Relaxed surfaces of Ir2Si (R-3m)

Miller indices refer to the conventional cell with roughly a = 4.0 Å, c = 18.9 Å. A slab's termination, or an adsorbate's site, needn't be the most stable one. Unless it was free, the lattice is the bulk crystal's, which may come from another functional.

A (10-11) slab (40 Ir and 20 Si atoms), relaxed in r2SCAN with the first 30 atoms held:
60
Lattice="3.996 0 0 0 13.0291 0 0 0 31.35" pbc="T T F"
Si 1.998 6.466 11.857
Si 0 12.981 11.857
Ir 1.998 4.176 12.269
Ir 0 10.691 12.269
Si 1.998 1.887 12.681
Si 0 8.401 12.681
Ir 0 5.909 13.129
Ir 1.998 12.423 13.129
Ir 0 1.226 13.972
Ir 1.998 7.74 13.972
Ir 1.998 3.057 14.815
Ir 0 9.572 14.815
Si 1.998 0.565 15.263
Si 0 7.079 15.263
Ir 0 4.789 15.675
Ir 1.998 11.304 15.675
Si 0 2.499 16.087
Si 1.998 9.014 16.087
Ir 0 0.007 16.535
Ir 1.998 6.522 16.535
Ir 1.998 1.838 17.378
Ir 0 8.353 17.378
Ir 0 3.67 18.221
Ir 1.998 10.184 18.221
Si 0 1.177 18.669
Si 1.998 7.692 18.669
Ir 1.998 5.402 19.081
Ir 0 11.917 19.081
Si 1.998 3.112 19.493
Si 0 9.627 19.493
Ir 0 1.544 7.251
Si 1.998 0.436 7.837
Si 0 5.206 8.179
Ir 1.998 3.562 8.663
Si 1.998 8.594 9.035
Ir 0 12.592 9.13
Ir 1.998 6.165 9.173
Si 0 2.391 9.3
Ir 0 9.903 9.698
Ir 1.998 1.128 10.178
Ir 0 4.689 10.464
Ir 0 7.361 10.548
Ir 1.998 11.506 10.543
Ir 1.998 9.066 11.466
Ir 0 2.415 11.616
Ir 0 7.164 19.734
Ir 1.998 0.512 19.884
Ir 0 2.217 20.802
Ir 1.998 11.102 20.807
Ir 0 4.889 20.886
Ir 1.998 8.451 21.172
Ir 0 12.705 21.652
Si 0 7.188 22.05
Ir 1.998 3.414 22.177
Ir 0 10.016 22.22
Si 1.998 0.985 22.315
Ir 1.998 6.017 22.687
Si 0 4.372 23.171
Si 1.998 9.142 23.513
Ir 0 8.034 24.099

A (10-11) slab (20 Ir and 10 Si atoms), relaxed in r2SCAN with the first 14 atoms held:
30
Lattice="3.996 0 0 -1.998 6.5146 0 0 0 30.5074" pbc="T T F"
Ir 0 3.564 11.426
Si 0 1.274 11.838
Ir 1.998 5.296 12.287
Ir 1.998 0.613 13.129
Ir 0 2.444 13.972
Si 1.998 6.466 14.42
Ir 1.998 4.176 14.832
Si 1.998 1.887 15.244
Ir 0 5.909 15.693
Ir 0 1.226 16.535
Ir 1.998 3.057 17.378
Si 1.998 0.565 17.826
Ir 0 4.789 18.238
Si 0 2.499 18.65
Si 1.998 5.11 7.326
Si 1.998 1.441 8.131
Ir 0 5.549 8.248
Ir 0 2.655 8.843
Ir 1.998 4.176 9.613
Ir 0 0.215 9.701
Ir 1.998 1.848 10.636
Si 0 5.841 10.863
Ir 1.998 6.481 18.865
Ir 1.998 1.516 20.119
Ir 2 4.199 20.125
Si 2.002 6.41 21.125
Ir 0.001 2.902 21.446
Ir 0.003 5.443 21.779
Si 2 1.942 22.548
Ir 0.002 0.817 23.129

A (01-15) slab (40 Ir and 20 Si atoms), relaxed in r2SCAN with the first 22 atoms held:
60
Lattice="7.9921 0 0 1.998 8.6242 0 0 0 27.1842" pbc="T T F"
Si 1.998 6.565 11.289
Si 5.994 6.565 11.289
Ir 3.996 5.218 11.629
Ir 7.992 5.218 11.629
Ir 3.996 2.521 12.306
Ir 7.992 2.521 12.306
Ir 1.998 8.448 12.983
Ir 5.994 8.448 12.983
Si 3.996 7.101 13.322
Si 7.992 7.101 13.322
Ir 1.998 5.676 13.592
Ir 5.994 5.676 13.592
Si 3.996 4.251 13.862
Si 7.992 4.251 13.862
Ir 1.998 2.904 14.202
Ir 5.994 2.904 14.202
Ir 1.998 0.207 14.879
Ir 5.994 0.207 14.879
Ir 3.996 6.134 15.555
Ir 7.992 6.134 15.555
Si 1.998 4.787 15.895
Si 5.994 4.787 15.895
Ir 3.95 4.023 7.952
Si 1.987 2.684 8.248
Si 5.972 2.776 8.23
Ir 7.926 1.341 8.289
Si 7.963 8.392 8.266
Si 3.995 8.58 8.29
Ir 4.016 1.392 8.425
Ir 7.979 5.892 8.951
Ir 2.055 7.468 9.063
Ir 5.917 7.455 9.073
Ir 7.993 3.533 9.621
Ir 2.242 4.795 9.614
Ir 5.729 4.781 9.621
Ir 5.964 2.047 10.561
Ir 2.048 2.128 10.625
Si 3.99 0.71 10.72
Si 8.005 0.763 10.703
Ir 7.997 7.935 10.951
Ir 3.981 8.003 10.974
Ir 8.007 3.349 16.21
Ir 3.991 3.416 16.233
Si 1.985 1.965 16.482
Si 6.001 2.018 16.464
Ir 7.942 0.6 16.56
Ir 4.026 0.681 16.623
Ir 1.755 6.557 17.57
Ir 6.259 6.571 17.563
Ir 3.995 7.818 17.563
Ir 1.941 3.884 18.121
Ir 6.071 3.897 18.112
Ir 4.009 5.46 18.233
Ir 5.974 1.336 18.759
Si 0.011 0.044 18.936
Ir 2.064 1.387 18.895
Si 7.993 2.771 18.894
Si 4.025 2.96 18.918
Si 6.016 8.576 18.954
Ir 8.038 7.329 19.232

A (11-20) slab (24 Ir and 12 Si atoms), relaxed in r2SCAN with the first 18 atoms held:
36
Lattice="6.8141 0 0 -2.3434 6.5126 0 0 0 26.3081" pbc="T T F"
Ir 0 0 11.156
Ir 4.477 1.611 11.156
Si 0.046 2.469 11.156
Ir 2.235 3.256 11.156
Si 4.425 4.044 11.156
Ir -0.007 4.901 11.156
Ir 3.407 0 13.154
Si 5.596 0.788 13.154
Ir 1.165 1.645 13.154
Ir -1.172 3.256 13.154
Ir 3.306 4.867 13.154
Si -1.126 5.725 13.154
Ir 0 0 15.152
Ir 4.477 1.611 15.152
Si 0.046 2.469 15.152
Ir 2.235 3.256 15.152
Si 4.425 4.044 15.152
Ir -0.007 4.901 15.152
Si 4.152 3.841 7.124
Ir 3.144 2.5 8.719
Ir 1.178 4.009 8.831
Si 5.412 0.944 9.014
Ir 0.869 1.436 9.04
Ir 5.589 3.283 9.045
Ir 3.356 0.009 9.112
Ir 3.447 5.115 9.051
Si -1.059 5.629 9.126
Ir 2.312 0.741 16.399
Si 4.704 0.08 16.859
Ir -0.895 3.294 17.215
Ir 3.662 4.654 17.287
Si 1.677 2.772 17.535
Ir -0.14 0.926 17.808
Ir 1.012 5.005 17.798
Ir 3.926 2.008 18.075
Si -1.146 5.626 18.092

A (11-23) slab (48 Ir and 24 Si atoms), relaxed in r2SCAN with the first 26 atoms held:
72
Lattice="6.9214 0 0 -2.3071 13.4315 0 0 0 25.7653" pbc="T T F"
Ir 0 1.189 10.975
Ir -1.154 7.905 10.975
Si 2.307 0.35 11.237
Si 1.154 7.065 11.237
Ir 3.461 6.326 11.467
Ir 2.307 13.042 11.467
Ir 1.154 4.844 11.929
Ir 0 11.56 11.929
Ir 5.768 3.362 12.391
Ir 4.614 10.077 12.391
Si 1.154 2.623 12.621
Si 0 9.338 12.621
Ir 3.461 1.783 12.883
Ir 2.307 8.499 12.883
Si 5.768 0.944 13.144
Si 4.614 7.66 13.144
Ir 1.154 0.205 13.375
Ir 0 6.921 13.375
Ir 4.614 5.438 13.836
Ir 3.461 12.154 13.836
Ir 2.307 3.956 14.298
Ir 1.154 10.672 14.298
Si 4.614 3.217 14.529
Si 3.461 9.933 14.529
Ir 0 2.378 14.79
Ir -1.154 9.093 14.79
Si 1.074 5.595 7.647
Ir 1.899 10.09 7.962
Ir 2.796 12.476 7.954
Si 1.351 1.579 8.303
Si -0.083 8.825 8.338
Si 0.338 11.737 8.376
Ir 0.297 3.541 8.547
Ir 4.391 8.601 8.503
Ir 5.698 1.506 8.712
Ir 1.885 7.514 8.751
Ir -1.782 12.869 8.842
Ir 3.242 0.483 8.969
Si 4.442 6.419 9.243
Ir 2.495 4.975 9.417
Ir -0.148 5.78 9.704
Ir -1.075 10.496 9.705
Ir 4.873 4.005 9.756
Ir 3.309 11.037 10.003
Ir 2.238 2.659 10.43
Ir 1.184 9.435 10.54
Si 3.462 8.696 10.646
Si 4.516 1.912 10.719
Si 4.676 12.295 11.446
Si -1.216 11.419 14.319
Si 1.252 8.37 15.046
Si 2.306 1.586 15.119
Ir 4.583 0.847 15.225
Ir 3.529 7.624 15.336
Ir 0.152 12.677 15.762
Ir 0.895 6.277 16.009
Ir 5.915 4.502 16.061
Ir 4.536 13.218 16.06
Ir 3.272 5.307 16.348
Si 1.326 3.864 16.522
Ir 2.526 9.799 16.796
Ir -1.679 10.845 16.924
Ir 3.883 2.769 17.014
Ir 0.07 8.776 17.053
Ir 5.471 6.741 17.218
Ir 1.377 1.681 17.263
Si 5.851 1.457 17.428
Si 3.123 11.977 17.389
Si 4.416 8.704 17.462
Ir 3.869 0.193 17.803
Ir 0.664 11.238 17.811
Si 4.694 4.688 18.119
